Relaxed structures: amorphous Ge0.7Zr0.3O2 on 4H-SiC

The learned potential PET-MAD made the insulator by melting and quenching. DFT then relaxed each cell, the stacks only partly.

A periodic stack with two interfaces, and hydrogen caps where the channel is cut (C120Ge24H24O80Si120Zr10), relaxed in r2SCAN:
378
Lattice="9.2284 5.328 0 -9.2284 5.328 0 0 0 47.4938" pbc="T T T"
Si -1.561 2.677 0.027
Si 1.507 2.668 0.007
Si 6.131 5.333 0.012
Si -6.168 5.366 0.022
Si -4.637 7.968 -0.003
Si 1.542 7.989 -0.001
Si -0.022 0.022 0.068
Si -3.088 5.37 0.057
Si -1.537 8.003 0.053
C -0.028 1.787 0.646
C 3.052 1.791 0.65
C 1.514 4.439 0.612
C 4.586 4.44 0.553
C -7.701 4.455 0.604
C -4.63 4.459 0.622
C -1.553 4.462 0.614
C 0 7.115 0.621
C 3.079 7.107 0.609
C 6.131 7.106 0.621
C 7.676 4.456 0.662
C -3.078 7.125 0.651
Si -0.006 1.779 2.526
Si 3.072 1.78 2.521
Si -7.69 4.442 2.513
Si -4.618 4.441 2.516
Si -1.537 4.445 2.508
Si 1.535 4.439 2.493
Si 4.604 4.439 2.483
Si 7.688 4.443 2.535
Si -3.075 7.106 2.529
Si 0.003 7.101 2.508
Si 3.079 7.1 2.497
Si 6.145 7.102 2.513
C -1.538 0.888 3.142
C 1.538 0.888 3.142
C -6.152 3.552 3.142
C -3.076 3.552 3.142
C 0 3.552 3.142
C 3.076 3.552 3.142
C 6.152 3.552 3.142
C -4.614 6.216 3.142
C -1.538 6.216 3.142
C 1.538 6.216 3.142
C 4.614 6.216 3.142
C 0 8.88 3.142
Si -1.538 0.888 5.036
Si 1.538 0.888 5.036
Si -6.152 3.552 5.036
Si -3.076 3.552 5.036
Si 0 3.552 5.036
Si 3.076 3.552 5.036
Si 6.152 3.552 5.036
Si -4.614 6.216 5.036
Si -1.538 6.216 5.036
Si 1.538 6.216 5.036
Si 4.614 6.216 5.036
Si 0 8.88 5.036
C -3.076 1.776 5.666
C 0 1.776 5.666
C 3.076 1.776 5.666
C -7.69 4.44 5.666
C -4.614 4.44 5.666
C -1.538 4.44 5.666
C 1.538 4.44 5.666
C 4.614 4.44 5.666
C 7.69 4.44 5.666
C -3.076 7.104 5.666
C 0 7.104 5.666
C 3.076 7.104 5.666
Si -3.076 1.776 7.554
Si 0 1.776 7.554
Si 3.076 1.776 7.554
Si -7.69 4.44 7.554
Si -4.614 4.44 7.554
Si -1.538 4.44 7.554
Si 1.538 4.44 7.554
Si 4.614 4.44 7.554
Si 7.69 4.44 7.554
Si -3.076 7.104 7.554
Si 0 7.104 7.554
Si 3.076 7.104 7.554
C 0 0 8.178
C -4.614 2.664 8.178
C -1.538 2.664 8.178
C 1.538 2.664 8.178
C 4.614 2.664 8.178
C -6.152 5.328 8.178
C -3.076 5.328 8.178
C 0 5.328 8.178
C 3.076 5.328 8.178
C 6.152 5.328 8.178
C -1.538 7.992 8.178
C 1.538 7.992 8.178
Si 0 0 10.071
Si -4.614 2.664 10.071
Si -1.538 2.664 10.071
Si 1.538 2.664 10.071
Si 4.614 2.664 10.071
Si -6.152 5.328 10.071
Si -3.076 5.328 10.071
Si 0 5.328 10.071
Si 3.076 5.328 10.071
Si 6.152 5.328 10.071
Si -1.538 7.992 10.071
Si 1.538 7.992 10.071
C -3.076 1.776 10.702
C 0 1.776 10.702
C 3.076 1.776 10.702
C -7.69 4.44 10.702
C -4.614 4.44 10.702
C -1.538 4.44 10.702
C 1.538 4.44 10.702
C 4.614 4.44 10.702
C 7.69 4.44 10.702
C -3.076 7.104 10.702
C 0 7.104 10.702
C 3.076 7.104 10.702
H -3.076 1.776 11.772
H 0 1.776 11.772
H 3.076 1.776 11.772
H -7.69 4.44 11.772
H -4.614 4.44 11.772
H -1.538 4.44 11.772
H 1.538 4.44 11.772
H 4.614 4.44 11.772
H 7.69 4.44 11.772
H -3.076 7.104 11.772
H 0 7.104 11.772
H 3.076 7.104 11.772
H -3.076 1.776 15.632
H 0 1.776 15.632
H 3.076 1.776 15.632
H -7.69 4.44 15.632
H -4.614 4.44 15.632
H -1.538 4.44 15.632
H 1.538 4.44 15.632
H 4.614 4.44 15.632
H 7.69 4.44 15.632
H -3.076 7.104 15.632
H 0 7.104 15.632
H 3.076 7.104 15.632
C -3.076 1.776 16.702
C 0 1.776 16.702
C 3.076 1.776 16.702
C -7.69 4.44 16.702
C -4.614 4.44 16.702
C -1.538 4.44 16.702
C 1.538 4.44 16.702
C 4.614 4.44 16.702
C 7.69 4.44 16.702
C -3.076 7.104 16.702
C 0 7.104 16.702
C 3.076 7.104 16.702
Si 0 0 17.333
Si -4.614 2.664 17.333
Si -1.538 2.664 17.333
Si 1.538 2.664 17.333
Si 4.614 2.664 17.333
Si -6.152 5.328 17.333
Si -3.076 5.328 17.333
Si 0 5.328 17.333
Si 3.076 5.328 17.333
Si 6.152 5.328 17.333
Si -1.538 7.992 17.333
Si 1.538 7.992 17.333
C 0 0 19.227
C -4.614 2.664 19.227
C -1.538 2.664 19.227
C 1.538 2.664 19.227
C 4.614 2.664 19.227
C -6.152 5.328 19.227
C -3.076 5.328 19.227
C 0 5.328 19.227
C 3.076 5.328 19.227
C 6.152 5.328 19.227
C -1.538 7.992 19.227
C 1.538 7.992 19.227
Si -3.076 1.776 19.85
Si 0 1.776 19.85
Si 3.076 1.776 19.85
Si -7.69 4.44 19.85
Si -4.614 4.44 19.85
Si -1.538 4.44 19.85
Si 1.538 4.44 19.85
Si 4.614 4.44 19.85
Si 7.69 4.44 19.85
Si -3.076 7.104 19.85
Si 0 7.104 19.85
Si 3.076 7.104 19.85
C -3.076 1.776 21.738
C 0 1.776 21.738
C 3.076 1.776 21.738
C -7.69 4.44 21.738
C -4.614 4.44 21.738
C -1.538 4.44 21.738
C 1.538 4.44 21.738
C 4.614 4.44 21.738
C 7.69 4.44 21.738
C -3.076 7.104 21.738
C 0 7.104 21.738
C 3.076 7.104 21.738
Si -1.538 0.888 22.369
Si 1.538 0.888 22.369
Si -6.152 3.552 22.369
Si -3.076 3.552 22.369
Si 0 3.552 22.369
Si 3.076 3.552 22.369
Si 6.152 3.552 22.369
Si -4.614 6.216 22.369
Si -1.538 6.216 22.369
Si 1.538 6.216 22.369
Si 4.614 6.216 22.369
Si 0 8.88 22.369
C -1.538 0.888 24.262
C 1.538 0.888 24.262
C -6.152 3.552 24.262
C -3.076 3.552 24.262
C 0 3.552 24.262
C 3.076 3.552 24.262
C 6.152 3.552 24.262
C -4.614 6.216 24.262
C -1.538 6.216 24.262
C 1.538 6.216 24.262
C 4.614 6.216 24.262
C 0 8.88 24.262
Si 0.002 1.775 24.898
Si 3.077 1.781 24.879
Si -7.692 4.442 24.894
Si -4.615 4.444 24.876
Si -1.525 4.423 24.9
Si 1.537 4.441 24.884
Si 4.608 4.43 24.897
Si -3.072 7.101 24.895
Si 0.004 7.101 24.869
Si 3.08 7.098 24.895
Si 6.154 7.098 24.913
Si -1.531 9.766 24.894
C 3.079 1.79 26.749
C 1.537 4.445 26.75
C -4.608 4.455 26.745
C 0.02 7.099 26.73
C 0.017 1.765 26.787
C -7.685 4.444 26.797
C -1.5 4.39 26.812
C 4.603 4.404 26.793
C -3.048 7.086 26.807
C 3.095 7.094 26.79
C 6.153 7.077 26.843
C -1.517 9.76 26.789
Si 0.015 0.011 27.438
Si -4.624 2.688 27.388
Si 1.546 2.686 27.397
Si -3.037 5.284 27.358
Si 0.028 5.334 27.386
Si 3.061 5.309 27.431
Si 6.14 5.259 27.39
Si -6.153 5.36 27.36
Si -4.609 7.948 27.409
Si -1.494 7.979 27.377
Si 1.562 7.99 27.363
Si -1.506 2.598 27.469
O 1.551 2.772 29.012
O -4.694 2.878 29.012
O -2.956 5.146 28.992
O 6.142 5.066 29.011
O 2.946 5.237 29.04
O -6.186 5.481 28.991
O 0.073 5.518 29.046
O -1.334 7.954 29.036
O 1.47 7.968 29
O -0.002 0.091 29.097
O -1.492 2.432 29.15
O -4.602 7.832 29.08
Ge 0.095 7.158 29.712
Ge -3.882 4.073 30.004
Ge -5.429 6.597 30.127
Ge -0.796 1.192 30.212
Zr 2.25 4.007 30.491
Ge 6.127 4.282 30.551
O -4.589 5.34 31.023
O -3.288 2.981 31.241
O 4.509 4.587 31.207
O 7.388 5.391 31.205
O 2.991 2.276 31.252
O -2.616 8.096 31.323
O 0.471 4.015 31.406
O 0.351 7.259 31.43
O -0.049 1.522 31.794
O 3.057 8.353 31.839
O 2.559 5.553 32.201
Ge 1.856 7.155 32.336
Ge -4.524 2.913 32.487
Ge -0.008 3.182 32.852
Ge 4.299 5.163 32.919
Ge -2.697 8.237 33.099
O 6.049 4.612 33.284
Zr 8.233 5.448 33.372
O 4.754 6.778 33.405
O -1.523 2.281 33.583
O -4.105 4.17 33.567
O -3.759 7.011 33.605
O -8.294 4.921 33.68
O -0.331 4.68 33.831
O 1.323 2.499 33.883
O 1.574 7.428 34.036
O -1.207 8.569 33.962
O 3.682 4.235 34.278
Zr -4.694 5.654 34.627
Ge 1.488 9.016 34.783
Ge 2.408 3.303 34.966
Ge -2.065 2.148 35.34
O 7.718 5.819 35.307
O -6.051 4.002 35.42
Ge -0.258 4.689 35.564
O 3.368 1.958 35.744
O -3.704 2.246 35.93
O 1.464 4.349 36.081
O -3.53 5.336 36.114
O -3.249 8.372 36.131
O -1.13 3.315 36.237
O -0.77 6.209 36.159
O 0.55 9.01 36.198
Zr -1.226 8.121 36.266
Ge 4.044 8.214 36.609
Ge -4.634 7.928 37.028
O 2.997 6.945 37.09
O 3.624 3.842 37.668
Ge -3.641 5.147 37.873
O -4.861 3.893 38.003
Zr 2.42 5.344 38.12
O -1.228 8.42 38.196
O -4.263 6.743 38.289
O -2.239 4.56 38.668
O 0.521 5.346 38.659
Ge -0.875 5.079 39.672
O 3.286 5.365 39.907
Zr -1.61 8.42 40.072
O 5.957 4.176 40.188
O -1.464 6.493 40.486
O -0.419 3.736 40.697
Ge 4.323 4.286 40.77
O 3.819 2.545 40.97
O -0.122 9.134 41.175
Ge -0.225 3.6 42.432
O 4.354 4.41 42.574
Ge 4.208 2.642 42.697
Ge 0.091 8.922 42.876
O 0.184 1.971 42.974
O -1.812 3.894 43.108
O 1.047 4.57 43.071
O -3.673 7.168 43.481
O 2.902 7.178 43.535
O 0.143 7.336 43.486
O -1.341 9.81 43.514
O -7.775 4.556 43.568
O -6.149 7.033 43.731
O -4.62 4.673 43.917
Zr 1.209 1.202 44.413
Zr 1.406 5.994 44.422
Zr 3.016 8.759 44.508
Zr -2.874 3.747 44.701
Ge -4.629 6.33 44.794
Ge 7.626 4.409 45.203
O -4.549 2.801 45.822
O 6.279 5.299 45.847
O -6.163 5.427 45.836
O 0.002 5.414 45.828
O 2.849 5.378 45.799
O 1.38 2.49 45.885
O -1.66 2.758 45.891
O 9.095 5.339 45.86
O -3.164 5.446 45.858
O -4.643 7.755 45.88
O 1.652 7.996 45.859
O -1.535 8.15 45.904
Si -0.006 5.342 47.438
Si 3.024 5.331 47.396
Si -4.621 2.673 47.48

A periodic stack with two interfaces, and hydrogen caps where the channel is cut (C120Ge24H24O80Si120Zr10), relaxed in r2SCAN:
378
Lattice="9.2284 5.328 0 -9.2284 5.328 0 0 0 46.6762" pbc="T T T"
Si -0.025 0.044 0.019
Si -1.53 2.672 0.043
Si -6.162 5.327 0.02
Si -3.099 5.285 0.028
Si 3.058 5.343 0.047
Si 1.509 7.994 0.012
Si 1.547 2.676 0.056
Si 0.002 5.33 0.096
C 6.145 7.097 0.527
C 3.087 1.782 0.614
C -4.635 4.417 0.614
C 4.604 4.441 0.636
C -3.087 7.088 0.576
C -1.545 9.758 0.569
C 1.505 9.78 0.619
C -0.012 1.794 0.655
C -1.542 4.43 0.66
C 1.532 4.44 0.659
C 0 7.098 0.657
C 3.046 7.117 0.651
Si -0.005 1.778 2.539
Si -4.62 4.433 2.508
Si -1.539 4.435 2.542
Si 1.54 4.441 2.538
Si 4.615 4.438 2.515
Si -6.144 7.106 2.513
Si -3.08 7.101 2.494
Si 0.003 7.104 2.531
Si 3.07 7.11 2.52
Si 6.15 7.101 2.487
Si -1.539 9.763 2.494
Si 1.53 9.767 2.516
C -1.538 0.888 3.142
C 1.538 0.888 3.142
C -6.152 3.552 3.142
C -3.076 3.552 3.142
C 0 3.552 3.142
C 3.076 3.552 3.142
C 6.152 3.552 3.142
C -4.614 6.216 3.142
C -1.538 6.216 3.142
C 1.538 6.216 3.142
C 4.614 6.216 3.142
C 0 8.88 3.142
Si -1.538 0.888 5.036
Si 1.538 0.888 5.036
Si -6.152 3.552 5.036
Si -3.076 3.552 5.036
Si 0 3.552 5.036
Si 3.076 3.552 5.036
Si 6.152 3.552 5.036
Si -4.614 6.216 5.036
Si -1.538 6.216 5.036
Si 1.538 6.216 5.036
Si 4.614 6.216 5.036
Si 0 8.88 5.036
C -3.076 1.776 5.666
C 0 1.776 5.666
C 3.076 1.776 5.666
C -7.69 4.44 5.666
C -4.614 4.44 5.666
C -1.538 4.44 5.666
C 1.538 4.44 5.666
C 4.614 4.44 5.666
C 7.69 4.44 5.666
C -3.076 7.104 5.666
C 0 7.104 5.666
C 3.076 7.104 5.666
Si -3.076 1.776 7.554
Si 0 1.776 7.554
Si 3.076 1.776 7.554
Si -7.69 4.44 7.554
Si -4.614 4.44 7.554
Si -1.538 4.44 7.554
Si 1.538 4.44 7.554
Si 4.614 4.44 7.554
Si 7.69 4.44 7.554
Si -3.076 7.104 7.554
Si 0 7.104 7.554
Si 3.076 7.104 7.554
C 0 0 8.178
C -4.614 2.664 8.178
C -1.538 2.664 8.178
C 1.538 2.664 8.178
C 4.614 2.664 8.178
C -6.152 5.328 8.178
C -3.076 5.328 8.178
C 0 5.328 8.178
C 3.076 5.328 8.178
C 6.152 5.328 8.178
C -1.538 7.992 8.178
C 1.538 7.992 8.178
Si 0 0 10.071
Si -4.614 2.664 10.071
Si -1.538 2.664 10.071
Si 1.538 2.664 10.071
Si 4.614 2.664 10.071
Si -6.152 5.328 10.071
Si -3.076 5.328 10.071
Si 0 5.328 10.071
Si 3.076 5.328 10.071
Si 6.152 5.328 10.071
Si -1.538 7.992 10.071
Si 1.538 7.992 10.071
C -3.076 1.776 10.702
C 0 1.776 10.702
C 3.076 1.776 10.702
C -7.69 4.44 10.702
C -4.614 4.44 10.702
C -1.538 4.44 10.702
C 1.538 4.44 10.702
C 4.614 4.44 10.702
C 7.69 4.44 10.702
C -3.076 7.104 10.702
C 0 7.104 10.702
C 3.076 7.104 10.702
H -3.076 1.776 11.772
H 0 1.776 11.772
H 3.076 1.776 11.772
H -7.69 4.44 11.772
H -4.614 4.44 11.772
H -1.538 4.44 11.772
H 1.538 4.44 11.772
H 4.614 4.44 11.772
H 7.69 4.44 11.772
H -3.076 7.104 11.772
H 0 7.104 11.772
H 3.076 7.104 11.772
H -3.076 1.776 15.632
H 0 1.776 15.632
H 3.076 1.776 15.632
H -7.69 4.44 15.632
H -4.614 4.44 15.632
H -1.538 4.44 15.632
H 1.538 4.44 15.632
H 4.614 4.44 15.632
H 7.69 4.44 15.632
H -3.076 7.104 15.632
H 0 7.104 15.632
H 3.076 7.104 15.632
C -3.076 1.776 16.702
C 0 1.776 16.702
C 3.076 1.776 16.702
C -7.69 4.44 16.702
C -4.614 4.44 16.702
C -1.538 4.44 16.702
C 1.538 4.44 16.702
C 4.614 4.44 16.702
C 7.69 4.44 16.702
C -3.076 7.104 16.702
C 0 7.104 16.702
C 3.076 7.104 16.702
Si 0 0 17.333
Si -4.614 2.664 17.333
Si -1.538 2.664 17.333
Si 1.538 2.664 17.333
Si 4.614 2.664 17.333
Si -6.152 5.328 17.333
Si -3.076 5.328 17.333
Si 0 5.328 17.333
Si 3.076 5.328 17.333
Si 6.152 5.328 17.333
Si -1.538 7.992 17.333
Si 1.538 7.992 17.333
C 0 0 19.227
C -4.614 2.664 19.227
C -1.538 2.664 19.227
C 1.538 2.664 19.227
C 4.614 2.664 19.227
C -6.152 5.328 19.227
C -3.076 5.328 19.227
C 0 5.328 19.227
C 3.076 5.328 19.227
C 6.152 5.328 19.227
C -1.538 7.992 19.227
C 1.538 7.992 19.227
Si -3.076 1.776 19.85
Si 0 1.776 19.85
Si 3.076 1.776 19.85
Si -7.69 4.44 19.85
Si -4.614 4.44 19.85
Si -1.538 4.44 19.85
Si 1.538 4.44 19.85
Si 4.614 4.44 19.85
Si 7.69 4.44 19.85
Si -3.076 7.104 19.85
Si 0 7.104 19.85
Si 3.076 7.104 19.85
C -3.076 1.776 21.738
C 0 1.776 21.738
C 3.076 1.776 21.738
C -7.69 4.44 21.738
C -4.614 4.44 21.738
C -1.538 4.44 21.738
C 1.538 4.44 21.738
C 4.614 4.44 21.738
C 7.69 4.44 21.738
C -3.076 7.104 21.738
C 0 7.104 21.738
C 3.076 7.104 21.738
Si -1.538 0.888 22.369
Si 1.538 0.888 22.369
Si -6.152 3.552 22.369
Si -3.076 3.552 22.369
Si 0 3.552 22.369
Si 3.076 3.552 22.369
Si 6.152 3.552 22.369
Si -4.614 6.216 22.369
Si -1.538 6.216 22.369
Si 1.538 6.216 22.369
Si 4.614 6.216 22.369
Si 0 8.88 22.369
C -1.538 0.888 24.262
C 1.538 0.888 24.262
C -6.152 3.552 24.262
C -3.076 3.552 24.262
C 0 3.552 24.262
C 3.076 3.552 24.262
C 6.152 3.552 24.262
C -4.614 6.216 24.262
C -1.538 6.216 24.262
C 1.538 6.216 24.262
C 4.614 6.216 24.262
C 0 8.88 24.262
Si 0.007 1.775 24.883
Si 3.08 1.785 24.936
Si -4.618 4.438 24.877
Si -1.534 4.44 24.866
Si 1.545 4.425 24.922
Si 4.615 4.439 24.89
Si 7.683 4.439 24.898
Si -3.076 7.108 24.874
Si 0.004 7.103 24.884
Si 3.082 7.104 24.929
Si 6.147 7.106 24.873
Si 1.541 9.764 24.917
C -3.08 1.793 26.73
C 0.007 1.762 26.747
C -1.522 4.441 26.724
C -4.615 4.453 26.73
C -3.058 7.112 26.745
C 1.559 4.4 26.839
C 4.627 4.442 26.765
C 7.666 4.433 26.809
C 0.017 7.096 26.753
C 1.542 9.762 26.825
C 3.101 1.799 26.884
C 3.101 7.101 26.858
Si -1.536 2.668 27.31
Si -3.057 5.326 27.304
Si -4.573 2.715 27.426
Si -6.131 5.325 27.44
Si 0.011 5.306 27.367
Si 9.208 5.322 27.381
Si 6.123 5.379 27.389
Si -4.538 8.023 27.434
Si -1.515 7.963 27.352
Si 1.502 2.607 27.516
Si 3.106 5.298 27.453
Si 1.539 7.971 27.462
O -1.557 2.626 28.913
O -3.073 5.396 28.915
O 0.041 5.299 28.982
O 9.066 5.336 29.008
O 5.914 5.575 29.033
O -1.421 7.823 29.029
O -4.372 2.936 29.058
O 5.029 2.921 29.097
O 3.221 5.163 29.089
O -6.02 5.3 29.061
O 1.423 7.831 29.084
O 1.339 2.367 29.177
Ge 0.281 1.284 30.117
Ge 4.594 4.649 30.131
Zr -4.43 4.827 30.213
Zr 0.382 6.647 30.333
Ge -2.611 8 30.325
Zr -2.781 2.054 30.386
O 6.05 4.098 31.114
O -1.008 1.713 31.193
O 4.656 6.315 31.186
O -3.3 6.513 31.165
O 3.456 3.741 31.261
O -6.05 3.609 31.387
O -3.305 3.661 31.406
O -8.253 5.563 31.401
O -1.166 7.601 31.532
O -0.555 5.046 31.639
O 1.815 6.508 31.724
O -5.562 6.115 31.949
Ge 3.346 7.213 31.897
Ge -1.852 5.98 32.123
Ge -6.895 4.964 32.161
Ge 3.612 2.515 32.418
O 2.143 2.59 33.361
O 3.689 7.375 33.635
O -2.425 5.931 33.82
O -4.454 8.082 33.769
O -7.076 4.576 33.863
Ge -3.181 7.274 34.575
Ge 2.982 8.581 34.647
Zr 1.529 3.232 35.053
O -2.017 8.4 35.203
O 0.965 5.129 35.259
O 0.018 2.057 35.401
O -4.83 3.909 35.507
O 1.796 7.963 35.776
O 3.455 5.776 36.191
O -3.848 6.642 36.236
Ge 1.751 6.281 36.273
O 2.848 2.861 36.523
O 7.444 5.494 36.598
Ge -0.416 1.237 36.843
Ge -4.359 4.934 36.776
Ge -2.101 9.149 36.758
O 5.346 3.92 37.202
Ge -5.06 7.609 37.457
Ge 4.394 5.463 37.603
O -8.339 5.747 37.568
O -5.614 5.786 37.661
O -3.145 4.301 37.816
O 5.259 6.944 37.832
O -1.077 2.474 37.898
O 1.12 6.246 37.889
O -1.266 8.148 37.89
Ge -2.715 2.689 38.381
O 3.329 4.908 38.855
Zr -7.164 5.399 39.141
O -4.905 7.748 39.185
Ge -0.442 8.298 39.439
O 1.139 9.005 39.396
Zr 1.514 5.897 39.795
O -2.67 2.644 40.125
O -5.511 4.513 40.122
O 1.268 1.419 40.295
O -0.229 6.806 40.306
O -1.481 9.381 40.325
O 5.453 5.267 40.372
O 2.968 7.052 40.407
Zr 3.996 3.847 40.604
O 1.825 4.101 40.7
Ge 3.654 8.474 41.117
Ge 6.097 6.645 41.171
Ge 1.555 2.485 41.662
O 3.296 2.55 41.969
Ge -1.565 9.648 42.035
O 4.922 7.593 42.11
O 7.385 6.054 42.247
O 2.84 8.782 42.646
O 0.176 3.063 42.716
O -2.876 8.669 42.7
O 4.276 4.988 42.823
O -0.111 8.989 42.776
O 1.29 0.926 42.907
O -1.407 5.472 42.862
O 1.52 6.422 42.865
Zr -0.217 7 43.529
Zr 3.355 6.687 43.643
Zr -7.541 4.513 43.821
Ge 5.239 4.006 43.926
Ge 0.306 1.922 44.087
Ge -1.544 4.527 44.281
O -1.301 2.807 44.933
O 0.018 0.295 45.014
O 4.621 2.765 44.984
O 6.076 5.169 44.978
O -1.397 7.816 45.026
O 4.383 7.834 44.998
O 1.411 8.044 45.012
O 1.489 2.687 45.109
O -3.013 5.013 45.077
O -6.253 5.261 45.08
O -0.131 5.327 45.102
O 3.024 5.392 45.116
Si 4.61 2.681 46.64
Si 6.127 5.29 46.625
Si -1.522 7.952 46.629
Si 4.556 7.971 46.6
